Triclinic W2OsTe4 from first principles

This crystal was modelled from Mo2RuTe4 (P-1; itself a constructed crystal) by replacing Ru by Os, then replacing Mo by W.

Our DFT code relaxed the cell in HSE06, with our DFT code's soft PAW datasets, plane waves to 420 eV, Gaussian smearing of 0.02 eV. A copy was also relaxed with r2SCAN (our DFT code) and the machine-learned potential PET-OMAD-S.

Computing times, on virtual CPUs of a shared AMD EPYC server
Method | k-points | One run
HSE06 (our DFT code) | 4×4×4 | 78 s on 6 CPUs
HSE06 (VASP) | 2×2×2 | not given
r2SCAN (our DFT code) | 4×4×4 | 85 s on 2 CPUs
r2SCAN+rVV10 (VASP) | 4×4×4 | not given
mBEEF (VASP) | 4×4×4 | not given
CAM-B3LYP (VASP) | 2×2×2 | not given
PET-OMAD-S | n/a | under 1 s on 1 CPU
One run is the wall time to compute the 14-atom cell from scratch, at fixed geometry with those k-points, plus any analysis of its bands, orbitals and charges, which differs between methods. Semilocal runs correct the energies, forces and stresses of HSE06 (VASP) for a coarse k-mesh, and a single run's time leaves them out.

Spin-orbit coupling is left out of the properties listed below, though the crystal holds Os, Te and W. A review of the runs doubts the band gap from CAM-B3LYP (VASP), as the step to a band edge, which was taken from another method's bands, may not hold here.

The crystal is triclinic, P-1 (No. 2), with a = 7.078 Å, b = 7.080 Å, c = 7.216 Å, α = 94.1°, β = 93.4°, γ = 94.2°. Its sites are W 2i (0.750, 0.083, 0.451), 2i (0.463, 0.251, 0.588); Os 2i (0.409, 0.050, 0.249); Te 2i (0.289, 0.118, 0.889), 2i (0.123, 0.237, 0.380), 2i (0.200, 0.718, 0.210), 2i (0.624, 0.379, 0.268).

At 0 K, PET-OMAD-S finds no imaginary vibration in a supercell of 28 atoms.

Property | HSE06 | r2SCAN | PET-OMAD-S
Band gap (eV) | 0.81 | 0.48 | n/a
Formation energy (eV/atom) | −0.189 | −0.148 | −0.018
Volume per atom (Å³) | 25.64 | 26.03 | 24.92
Bulk modulus (GPa) | n/a | n/a | 45

In HSE06 the gap is indirect; the valence edge is mainly Te p; the conduction edge is mainly Os d and W d. CAM-B3LYP typically makes a semiconductor's gap 2.5 eV too wide. The hybrid CAM-B3LYP in the program VASP disagrees on the band gap, giving 3.11 eV. PBEsol in the program VASP disagrees on the band gap, giving 0.21 eV.